Relaxed structures: amorphous Ge32As11Te57

A learned potential made each cell by melting and quenching, and DFT then relaxed it at 0 K.

A cell of the glass, with its volume free (As10Ge31Te55), relaxed in r2SCAN+rVV10:
96
Lattice="14.5367 0 0 0 14.5367 0 0 0 14.5367" pbc="T T T"
Te 2.477 4.387 0.231
Te 8.495 9.351 0.255
Te 6.303 6.478 0.405
Te 3.736 13.49 0.798
Te 6.399 2.256 0.986
Te 8.188 13.509 1.316
Te 3.439 7.743 1.613
Te 13.361 2.463 1.758
Ge 12.658 4.956 1.807
Te 10.026 4.902 1.964
Te 12.072 8.508 2.235
As 4.34 11.426 2.357
Te 0.107 12.525 2.381
Te 2.852 0.933 2.581
Ge 12.009 11.402 2.621
Ge 9.509 7.576 2.724
Te 1.337 8.556 3.242
Ge 10.67 2.402 3.365
Ge 5.325 1.766 3.544
Ge 2.051 11.085 3.453
Te 4.819 4.45 3.806
Te 13.8 5.507 4.098
Te 5.851 8.19 4.105
Te 9.334 10.772 4.124
Te 5.462 12.677 4.341
Ge 8.81 13.519 4.364
Te 11.46 14.17 4.416
Ge 6.853 10.485 4.939
Te 0.878 1.279 5.024
Te 8.364 2.259 4.975
Ge 12.165 3.684 5.083
Ge 8.23 5.016 5.06
Te 13.51 9.882 5.35
Ge 14.253 13.022 5.29
Te 10.218 7.77 5.45
Te 2.067 11.742 6.026
Ge 2.975 14.493 6.232
Ge 4.747 4.011 6.36
Ge 11.098 12.159 6.367
Te 10.543 5.239 6.619
Ge 5.657 7.67 6.654
Te 5.299 1.53 6.791
Te 13.609 2.456 6.942
Ge 9.845 1.339 7.122
Te 8.8 13.374 7.224
Te 2.454 4.437 7.487
Te 6.782 5.418 7.484
Te 6.79 9.884 7.64
Te 3.27 7.871 7.68
Ge 12.799 9.325 7.729
Te 13.105 13.434 7.976
Te 10.214 9.386 8.479
As 4.271 10.239 8.559
Te 1.872 0.342 8.708
Te 13.922 7.231 8.797
Te 5.506 13.005 8.787
Te 7.928 2.228 8.96
Ge 13.524 11.176 9.12
As 3.266 2.525 9.326
Te 1.549 11.019 9.705
Te 11.9 3.849 9.986
Te 10.01 5.879 10.21
Ge 7.044 14.508 10.447
Te 7.208 8.123 10.605
Ge 3.467 13.438 10.568
Ge 9.925 2.212 10.706
Te 13.598 1.226 10.808
Ge 4.896 9.316 10.841
Te 11.113 14.327 11.044
Te 1.455 3.436 11.149
Ge 10.39 9.938 11.08
As 13.458 8.186 11.223
As 12.754 10.593 11.365
Te 4.859 1.081 11.56
Te 5.645 4.434 11.609
Ge 1.092 9.255 11.61
Te 8.72 11.96 11.596
Te 3.086 7.465 11.662
Te 0.475 13.765 12.179
Ge 7.213 6.297 12.498
As 9.628 5.872 12.798
Te 5.084 10.86 12.978
Te 8.882 2.406 13.051
Ge 10.19 8.29 13.078
As 2.268 2.188 13.348
As 12.938 2.167 13.553
Ge 10.887 0.55 13.792
Ge 3.296 9.106 13.915
Te 1.036 10.43 13.95
Te 13.413 6.023 14.093
Ge 5.052 4.244 14.212
As 12.451 8.486 14.194
Ge 9.281 11.784 14.215
Ge 6.249 14.423 14.153
As 0.326 0.857 14.266
Te 11.884 12.044 14.504

A cell of the glass, with its volume free (As12Ge32Te57), relaxed in r2SCAN+rVV10:
101
Lattice="14.8436 0 0 0 14.8436 0 0 0 14.8436" pbc="T T T"
Ge 3.552 8.45 0.068
As 14.323 6.303 0.212
As 1.281 9.404 0.212
Te 3.612 12.646 0.395
Ge 11.333 12.174 0.7
Ge 10.043 7.955 0.815
Ge 8.681 4.442 0.88
Te 3.511 1.624 1.117
Ge 12.997 4.442 1.085
Te 12.472 9.79 1.29
Ge 5.151 5.615 1.528
Ge 1.753 3.552 1.789
Ge 1.929 14.318 1.786
Te 10.852 5.464 2.278
Te 6.808 14.648 2.333
Te 10.857 1.546 2.428
Te 4.698 8.202 2.408
Te 1.626 10.489 2.564
Te 14.307 3.048 2.941
Te 8.553 9.014 2.932
Te 9.782 12.509 2.933
Te 7.198 3.792 3.045
Ge 2.1 7.407 3.227
Te 13.837 13.596 3.163
As 4.915 1.288 3.385
Ge 14.014 9.899 3.373
Ge 8.497 1.529 3.462
Te 3.286 4.82 3.458
Ge 11.451 14.315 3.847
Te 13.613 7.4 4.026
Ge 8.806 6.69 4.39
Ge 10.631 10.208 4.368
Te 3.712 14.078 4.563
Te 5.563 10.779 4.963
Te 13.624 11.684 5.291
Te 1.747 1.904 5.486
Te 6.331 6.532 5.462
Ge 7.369 13.07 5.486
Te 2.495 8.044 5.845
Te 8.771 0.939 6.074
Ge 14.839 7.605 6.305
As 11.188 14.727 6.27
Te 12.609 2.065 6.397
Te 10.405 7.652 6.413
Te 5.622 2.634 6.481
Ge 6.488 8.85 6.52
Te 9.52 11.606 6.571
Ge 14.708 0.366 6.848
Te 1.921 4.352 6.881
Ge 3.883 0.529 7.034
Te 2.049 12.097 7.072
Ge 4.563 11.452 7.335
Te 14.245 5.317 7.449
Ge 8.708 9.285 7.482
Te 13.575 9.453 7.732
Te 6.121 13.49 7.901
Te 9.019 4.284 8.58
Te 4.938 9.206 8.608
Ge 6.616 3.373 8.796
Ge 0.77 10.682 8.91
Te 1.095 1.086 9.164
Te 5.166 5.488 9.28
Te 12.922 13.554 9.323
Ge 2.988 3.263 9.365
Te 9.206 14.527 9.485
Te 11.623 6.922 9.887
Te 8.067 9.147 10.02
Te 12.251 2.751 10.184
Te 1.96 9.029 10.571
As 11.277 10.771 10.564
As 14.758 12.272 10.601
As 6.662 1.658 10.653
Te 3.893 12.826 10.684
Te 1.561 5.048 10.792
Ge 13.97 0.671 10.935
Ge 9.238 5.257 11.075
As 7.872 12.882 11.085
Ge 10.301 1.169 11.38
As 10.3 8.635 11.35
Te 6.584 5.92 11.647
Te 4.459 2.227 11.888
As 8.503 2.82 11.948
Te 13.366 10.586 12.09
Ge 3.075 10.838 12.129
Ge 9.978 12.176 12.179
Ge 13.302 3.983 12.346
As 0.846 3.299 12.556
Te 13.099 6.599 12.575
Te 1.452 14.497 12.577
Ge 4.267 14.483 12.778
Te 5.128 9.641 13.224
Te 11.264 14.28 13.181
Te 6.985 14.084 13.251
As 1.56 11.663 13.927
Te 3.602 5.92 13.955
Te 11.874 2.847 14.163
Te 9.264 10.847 14.322
Te 7.955 2.17 14.41
Ge 1.285 4.775 14.524
Te 7.72 6.62 14.661
Te 0.054 0.325 14.84

A cell of the glass, with its volume free (As10Ge31Te55), relaxed in r2SCAN+rVV10:
96
Lattice="14.6664 0 0 0 14.6664 0 0 0 14.6664" pbc="T T T"
Te 0.04 13.346 0.014
Te 14.478 3.249 0.197
As 8.431 6.19 0.214
Te 10.093 9.986 0.213
Te 6.661 2.29 0.715
Ge 12.017 8.229 0.711
Ge 8.775 3.831 0.787
Ge 6.203 8.88 1.045
Te 14.497 9.194 1.049
Te 3.575 8.587 1.104
As 2.357 1.915 1.428
Te 3.217 11.384 1.447
Te 11.404 0.373 1.553
Te 7.958 12.921 1.832
Te 4.715 5.59 1.897
Ge 0.544 0.29 1.994
As 7.032 6.798 2.139
Te 1.239 5.209 2.527
As 13.338 1.819 2.569
Ge 6.702 10.767 2.686
Ge 10.17 9.78 2.842
Te 4.33 0.825 3.008
Te 11.251 7.334 3.109
Te 9.491 3.75 3.267
Ge 7.698 1.716 3.552
Ge 14.14 7.19 3.577
As 4.564 11.438 3.718
Te 12.069 11.357 3.708
Ge 11.275 13.897 3.92
Te 0.971 13.286 3.983
As 8.13 9.317 4.129
Te 4.198 8.879 4.31
Te 8.692 13.79 4.505
Ge 2.694 0.365 4.908
Ge 13.069 0.715 5.043
Ge 1.445 4.577 5.013
Te 0.518 9.31 4.991
Te 6.84 3.148 5.625
Te 3.771 5.559 5.858
Te 1.098 2.183 5.983
Te 11.299 2.47 6.047
Te 13.891 5.663 5.982
As 8.967 10.716 6.001
Ge 13.103 10.133 6.615
Ge 5.256 9.242 6.661
Te 6.62 11.523 6.842
Te 4.011 14.143 6.952
Te 6.82 7.266 7.139
Ge 1.028 7.392 7.104
Ge 13.245 14.061 7.221
Ge 5.665 1.552 7.305
Te 10.75 7.268 7.271
Te 0.183 12.069 7.459
Te 10.748 13.284 7.497
As 8.998 9.102 7.934
Te 7.988 0.474 8.211
Te 3.14 10.199 8.298
Ge 3.687 4.971 8.418
Ge 11.707 2.422 8.611
Te 13.795 8.426 8.822
Te 1.225 5.063 9.242
Te 10.831 11.083 9.152
Te 13.588 0.802 9.392
Te 4.708 2.754 9.374
Te 8.201 4.519 9.423
Ge 10.327 6.028 9.596
Ge 9.473 2.249 9.685
Te 4.77 6.837 9.928
Ge 5.366 10.617 9.929
Te 12.405 4.551 10.02
Ge 1.326 9.159 10.041
Te 4.873 13.295 10.35
Ge 7.479 13.739 10.465
Ge 2.3 6.924 10.819
Te 1.36 13.379 10.774
Te 7.752 8.851 10.976
Ge 9.176 12.001 11.375
Te 10.319 7.779 11.629
Te 0.531 10.907 11.887
Ge 9.477 1.423 12.06
Te 6.954 0.953 12.233
Te 14.424 2.306 12.275
Te 4.191 9.818 12.328
Te 10.845 13.915 12.307
Te 3.428 3.341 12.818
Ge 1.174 0.221 12.946
Te 6.77 5.895 12.908
Ge 4.395 12.507 13.08
Te 1.736 6.201 13.275
As 0.016 8.199 13.271
Ge 6.661 9.544 13.318
Te 12.651 6.506 13.442
Te 10.509 3.302 13.539
Te 7.089 12.159 13.566
As 3.304 0.971 14.018
Ge 5.334 4.282 14.32

A cell of the glass, with its volume free (As12Ge33Te59), relaxed in r2SCAN+rVV10:
104
Lattice="14.979 0 0 0 14.979 0 0 0 14.979" pbc="T T T"
Ge 7.325 2.107 0.104
Te 9.773 8.336 0.306
Ge 0.985 6.424 0.493
Te 14.149 12.465 0.507
Ge 0.616 14.648 0.639
As 3.116 14.849 0.612
Ge 4.564 3.711 0.872
Ge 10.061 4.572 0.891
As 7.28 8.962 0.961
Te 6.98 13.012 1.226
Te 9.82 1.981 1.32
As 13.433 9.248 1.266
Te 1.965 3.392 1.857
Te 5.737 1.394 2.226
Te 5.864 5.375 2.66
Te 13.327 6.997 2.697
Te 2.286 11.007 2.669
Ge 13.188 13.468 2.723
Te 10.661 13.732 2.677
Ge 13.64 3.125 2.949
Te 14.876 0.578 3.077
Te 2.263 6.981 3.148
Ge 14.915 9.944 3.142
As 3.927 9.021 3.244
Te 9.909 5.549 3.253
Ge 7.884 9.631 3.268
Te 10.465 9.639 3.481
Ge 6.758 3.203 3.808
Ge 9.29 3.01 3.953
Te 6.52 11.676 4.248
As 0.137 7.874 4.486
As 11.779 2.857 4.738
Te 13.685 11.77 4.727
Te 7.11 7.62 4.786
Ge 10.863 11.916 4.804
Te 0.007 4.015 5.104
Te 2.402 13.765 5.152
Te 3.392 2.939 5.323
Ge 3.946 8.974 5.731
Te 6.246 0.114 5.799
Ge 8.932 0.538 5.786
Te 12.296 0.695 6.04
As 5.868 2.652 6.066
Ge 11.591 4.932 6.332
Te 4.127 6.494 6.505
Ge 5.765 10.47 6.477
Ge 2.256 0.985 6.637
Te 8.955 4.412 6.726
Te 12.108 7.772 6.69
Te 1.632 9.718 6.722
Te 7.955 9.135 7.013
As 0.086 2.337 7.222
Ge 2.415 12.173 7.217
Te 9.52 13.288 7.267
As 8.831 2.015 7.85
Te 12.036 10.469 7.81
Ge 11.243 1.754 8.25
Te 4.797 11.991 8.352
Te 12.453 3.987 8.639
Te 0.357 13.098 8.601
Te 3.865 0.544 8.724
As 1.783 3.408 8.735
Te 0.729 5.813 8.908
Ge 4.707 6.831 9.012
Ge 11.078 8.303 9.117
Te 5.44 4.348 9.215
Te 7.817 13.477 9.466
Ge 14.57 10.102 9.64
Te 6.636 8.512 9.734
Ge 1.781 14.777 10.111
Te 11.865 0.235 10.283
Ge 2.593 7.12 10.289
Te 0.299 1.926 10.463
Te 9.409 6.047 10.664
Te 13.255 7.761 10.723
Te 2.114 9.478 11.016
Ge 9.415 14.848 11.046
Te 7.852 2 11.407
Te 13.343 11.58 11.579
Te 9.784 10.023 11.726
Te 4.955 4.057 11.934
Te 1.898 12.955 11.995
Ge 9.294 4 12.229
Ge 3.004 5.787 12.353
Te 5.785 13.922 12.423
Te 6.118 8.073 12.534
As 12.325 9.401 12.567
Te 11.645 3.049 12.827
Te 0.587 4.871 12.844
Ge 8.787 7.613 12.778
As 6.04 10.825 12.776
Te 9.893 13.928 13.454
Te 3.462 1.547 13.564
Ge 3.696 13.171 13.867
Te 14.367 1.23 13.989
Ge 10.205 11.087 14.233
Te 8.013 5.121 14.273
Ge 7.511 14.677 14.317
Ge 1.333 2.898 14.366
Te 0.237 8.819 14.377
Te 12.197 5.163 14.503
Te 4.057 10.671 14.499
Te 3.622 6.719 14.717
Ge 7.71 11.048 14.67

A cell of the glass, with its volume free (As10Ge31Te55), relaxed in r2SCAN+rVV10:
96
Lattice="14.5273 0 0 0 14.5273 0 0 0 14.5273" pbc="T T T"
Te 14.501 8.737 0.088
Ge 12.83 10.768 0.14
Te 7.27 3.105 0.243
Te 11.76 5.492 0.22
Te 8.506 13.528 0.217
Te 2.448 11.849 0.304
Ge 6.076 7.224 1.045
Te 8.558 6.659 1.277
As 1.057 3.88 1.419
As 5.28 1.927 1.552
Te 2.596 7.125 1.628
Ge 0.045 1.658 1.792
Ge 13.086 7.308 1.754
Te 5.648 13.749 1.847
Te 5.589 9.659 1.945
Te 11.984 1.679 2.143
Te 13.384 12.421 2.113
Te 4.71 5.489 2.4
Ge 8.777 9.007 2.57
Ge 12.053 4.195 2.674
Ge 14.278 5.411 2.838
As 8.498 1.062 3.467
Te 11.218 8.083 3.544
Ge 3.228 9.258 3.457
Te 10.073 12.358 3.464
Te 1.16 0.244 3.688
As 6.437 2.493 3.671
Ge 12.429 10.754 3.994
As 7.587 11.77 4.044
Te 10.169 4.822 4.341
Te 0.181 9.183 4.477
Te 2.697 3.797 4.563
Te 0.984 6.039 5.049
Te 8.258 8.142 5.106
Ge 7.495 14.008 5.098
Te 5.146 0.727 5.191
Ge 9.544 2.438 5.219
Te 3.71 11.838 5.174
As 0.757 2.204 5.408
Te 4.174 7.9 5.676
Te 11.828 1.514 6.105
As 7.787 10.48 6.142
Ge 5.308 10.183 6.328
Ge 12.363 11.755 6.295
Ge 12.926 7.573 6.425
Te 6.487 5.077 6.498
Ge 1.682 9.93 6.719
Ge 4.356 3.268 6.975
Ge 11.113 13.773 7.218
Te 1.978 0.888 7.312
Te 7.989 2.794 7.3
Te 11.267 9.619 7.499
Te 0.119 12.075 7.474
Te 8.506 13.842 7.597
Te 10.921 5.729 7.868
Te 0.316 7.981 8.35
Te 13.981 3.899 8.636
Te 3.074 5.247 8.554
Te 5.179 13.674 8.669
Ge 11.411 3.039 8.833
Ge 5.683 6.333 8.874
Te 5.419 10.51 8.965
Ge 13.343 10.055 9.292
Ge 2.747 10.735 9.256
As 0.757 1.813 9.495
Te 5.11 2.011 9.461
Te 12.257 14.311 9.609
Ge 2.78 3.13 10.103
Ge 10.679 6.341 10.377
Te 9.364 11.357 10.384
Te 7.011 4.618 10.486
Te 2.444 13.067 10.672
As 8.654 7.77 10.807
Te 8.459 0.99 10.92
Ge 6.623 13.207 10.939
Ge 10.326 13.649 11.22
Te 12.45 8.1 11.274
Te 2.298 9.14 11.46
Te 10.794 4.072 11.652
Ge 10.224 9.356 11.955
Ge 1.427 11.432 12.391
Te 13.389 11.922 12.412
Te 4.902 0.329 12.492
Te 1.092 5.847 12.505
As 7.82 6.17 12.457
Te 2.983 3.86 12.6
Te 13.352 2.254 12.659
Te 6.02 10.898 12.795
Te 5.336 7.003 13.033
Ge 7.398 0.933 13.349
Te 11.043 13.978 13.684
Ge 4.033 9.415 13.913
Ge 14.098 4.342 14.008
Te 0.6 0.501 14.07
Ge 4.792 12.786 14.095
Te 10.308 10.002 14.489

A cell of the glass, with its volume free (As12Ge33Te59), relaxed in r2SCAN+rVV10:
104
Lattice="14.9754 0 0 0 14.9754 0 0 0 14.9754" pbc="T T T"
Ge 0.385 3.609 0.035
Te 4.39 8.311 0.036
Te 10.395 3.845 0.225
As 10.737 12.94 0.26
Te 8.857 9.79 0.414
As 9.788 7.357 0.926
Ge 14.586 14.96 0.876
Ge 3.702 5.994 1.001
As 6.981 5.518 1.075
As 6.007 3.187 1.188
Te 1.012 5.912 1.196
As 12.253 7.121 1.173
Ge 12.657 9.527 1.632
Te 3.975 0.577 1.863
Ge 10.156 1.249 1.866
Te 14.094 2.425 1.934
Ge 4.719 13.038 2.113
As 9.018 4.768 2.283
Te 9.208 13.76 2.286
Te 2.63 11.638 2.618
Ge 4.575 4.443 2.798
Te 10.759 10.722 2.95
Te 14.075 13.31 2.978
Te 7.865 2.471 3.166
Te 14.483 9.369 3.448
Te 2.44 3.432 3.808
Te 2.466 7.742 4.045
Te 6.295 9.095 4.064
As 6.131 12.992 4.164
Te 11.446 1.678 4.304
Ge 1.923 13.715 4.34
Te 10.382 7.586 4.528
Te 6.295 5.197 4.613
Te 13.964 5.362 4.689
Ge 13.296 14.924 4.833
As 4.78 11.072 5.019
Ge 12.309 9.678 5.09
Ge 1.571 5.554 5.234
Ge 4.749 7.228 5.187
Te 4.564 14.742 5.302
Ge 8.702 9.524 5.516
Te 0.297 1.048 6.118
Ge 9.027 0.988 6.06
Te 1.514 11.877 6.45
Te 8.928 13.168 6.384
Te 12.89 12.817 6.468
Ge 10.143 6.529 6.903
Te 13.495 4.191 7.136
Te 9.028 4.197 7.174
Te 14.273 8.382 7.187
Te 5.683 10.935 7.568
Te 4.021 7.101 7.736
Te 7.966 7.865 7.697
Ge 6.199 13.895 7.727
Te 2.925 3.089 7.805
Ge 5.267 4.525 7.783
Ge 1.738 5.498 7.82
Ge 12.485 6.517 7.842
Ge 0.066 13.86 7.865
Te 6.834 1.693 7.979
Te 10.747 10.265 8.05
Ge 10.935 13.447 8.13
Te 10.823 1.164 8.154
Ge 3.322 11.799 8.399
Ge 12.932 9.405 9.213
Te 3.8 14.213 9.317
Ge 8.47 5.437 9.613
Ge 8.497 9.877 9.559
Ge 8.611 0.793 9.696
Te 2.303 10.048 10.014
Te 7.729 13.287 10.06
Te 0.411 1.082 10.237
Te 14.079 11.572 10.228
Te 6.086 4.401 10.398
Te 12.469 7.067 10.413
Te 11.75 12.992 10.638
Ge 0.152 5.085 10.784
Te 5.432 7.344 10.828
Te 2.27 3.061 11.03
Te 10.337 4.111 11.091
Te 4.72 10.211 11.416
Ge 5.271 13.434 11.542
Te 9.532 8.585 11.661
Te 1.768 6.894 11.922
Te 9.395 1.668 12.026
Te 0.179 14.871 12.74
Te 5.782 0.929 12.763
As 7.577 9.6 13.058
Te 13.579 4.465 13.172
Te 9.071 13.325 13.193
Ge 6.31 7.506 13.287
Te 2.502 13.347 13.297
Ge 2.237 2.564 13.686
As 7.521 5.362 13.668
As 9.864 6.106 13.756
As 12.975 7.055 13.762
Te 4.232 4.333 13.984
Ge 0.42 7.46 14.032
Ge 3.621 0.538 14.231
Te 13.359 10.76 14.376
Te 0.994 9.907 14.641
Te 12.063 0.215 14.837
Ge 7.324 14.576 14.881
Te 5.882 12.266 14.954
